Relaxed surfaces of NiAl3Ti2 (P4/mmm)

Miller indices refer to the conventional cell with roughly a = 2.8 Å, c = 11.1 Å. A slab's termination, or an adsorbate's site, needn't be the most stable one. Unless it was free, the lattice is the bulk crystal's, which may come from another functional.

A (103) slab (15 Al, 5 Ni and 10 Ti atoms), relaxed in r2SCAN:
30
Lattice="2.8276 0 0 0 13.8461 0 0 0 24.0898" pbc="T T F"
Al 1.414 0.234 7.271
Ti 0 2.686 7.535
Al 1.414 5.146 7.557
Al 1.414 10.092 7.682
Ni 0 12.114 7.666
Ti 0 7.656 7.767
Al 1.414 12.371 9.572
Ti 0 0.991 9.7
Al 1.414 3.468 9.813
Ni 0 10.338 9.79
Ti 0 5.933 9.976
Al 1.414 8.354 10.03
Al 1.414 10.663 11.797
Ti 0 13.113 11.912
Al 1.414 1.726 12.045
Ni 0 8.649 12.045
Ti 0 4.185 12.178
Al 1.414 6.635 12.293
Al 1.414 8.944 14.06
Ti 0 11.365 14.114
Ni 0 6.96 14.3
Al 1.414 13.831 14.277
Ti 0 2.461 14.39
Al 1.414 4.927 14.518
Ti 0 9.642 16.323
Ni 0 5.184 16.424
Al 1.414 7.206 16.408
Al 1.414 12.152 16.533
Ti 0 0.766 16.555
Al 1.414 3.218 16.819

A (110) slab (18 Al, 6 Ni and 12 Ti atoms), relaxed in r2SCAN:
36
Lattice="3.9989 0 0 0 10.9433 0 0 0 24.6972" pbc="T T F"
Al 1.999 1.402 7.307
Al 1.999 9.541 7.307
Ni 0 0 7.44
Ti 0 3.43 7.399
Al 1.999 5.472 7.4
Ti 0 7.513 7.399
Al 0 1.443 9.335
Ti 1.999 3.402 9.342
Al 0 5.472 9.307
Ti 1.999 7.541 9.342
Al 0 9.5 9.335
Ni 1.999 0 9.396
Ni 0 0 11.348
Al 1.999 5.472 11.337
Al 1.999 1.457 11.363
Ti 0 3.454 11.357
Ti 0 7.489 11.357
Al 1.999 9.486 11.363
Ni 1.999 0 13.349
Al 0 1.457 13.335
Ti 1.999 3.454 13.341
Ti 1.999 7.489 13.341
Al 0 9.486 13.335
Al 0 5.472 13.36
Ni 0 0 15.301
Al 1.999 1.443 15.362
Ti 0 3.402 15.356
Al 1.999 5.472 15.391
Ti 0 7.541 15.356
Al 1.999 9.5 15.362
Ni 1.999 0 17.257
Ti 1.999 3.43 17.298
Al 0 5.472 17.297
Ti 1.999 7.513 17.298
Al 0 1.402 17.39
Al 0 9.541 17.39

A (001) slab (3 Al, 1 Ni and 2 Ti atoms), relaxed in r2SCAN with the first 2 atoms held:
6
Lattice="2.8276 0 0 0 2.8276 0 0 0 23.617" pbc="T T F"
Ni 0 0 10.795
Al 1.414 1.414 12.252
Ti 0 0 7.429
Al 1.414 1.414 9.324
Ti 0 0 14.274
Al 1.414 1.414 16.157

A (102) slab (30 Al, 10 Ni and 20 Ti atoms), relaxed in r2SCAN:
60
Lattice="2.8276 0 0 0 24.6364 0 0 0 27.2602" pbc="T T F"
Al 1.414 4.118 7.491
Ti 0 1.782 7.83
Ti 0 13.989 7.854
Al 1.414 11.603 7.951
Al 1.414 23.931 7.988
Ni 0 9.732 8.67
Ni 0 22.062 8.718
Al 1.414 7.757 9.033
Al 1.414 20.074 9.082
Ti 0 5.363 9.54
Ti 0 17.697 9.559
Al 1.414 2.918 9.943
Al 1.414 15.241 9.863
Ti 0 0.459 10.25
Ti 0 12.766 10.195
Al 1.414 10.312 10.508
Al 1.414 22.661 10.545
Ni 0 8.351 11.078
Ni 0 20.707 11.121
Al 1.414 6.459 11.701
Al 1.414 18.792 11.681
Ti 0 4.073 12.119
Ti 0 16.404 12.058
Al 1.414 1.611 12.42
Al 1.414 13.938 12.361
Ti 0 11.48 12.669
Ti 0 23.797 12.716
Al 1.414 9.047 12.997
Al 1.414 21.375 13.04
Ni 0 7.126 13.63
Ni 0 19.444 13.63
Al 1.414 17.513 14.22
Al 1.414 5.204 14.263
Ti 0 15.09 14.544
Ti 0 2.771 14.592
Al 1.414 12.64 14.84
Al 1.414 0.313 14.899
Ti 0 10.178 15.141
Ti 0 22.483 15.202
Al 1.414 7.792 15.56
Al 1.414 20.095 15.579
Ni 0 18.181 16.139
Ni 0 5.9 16.182
Al 1.414 16.226 16.715
Al 1.414 3.939 16.753
Ti 0 13.792 17.011
Ti 0 1.485 17.065
Al 1.414 11.333 17.317
Al 1.414 23.647 17.397
Ti 0 8.888 17.72
Ti 0 21.191 17.701
Al 1.414 6.494 18.227
Al 1.414 18.814 18.178
Ni 0 16.825 18.542
Ni 0 4.519 18.59
Al 1.414 2.648 19.309
Al 1.414 14.956 19.273
Ti 0 0.263 19.406
Ti 0 12.469 19.43
Al 1.414 10.133 19.769
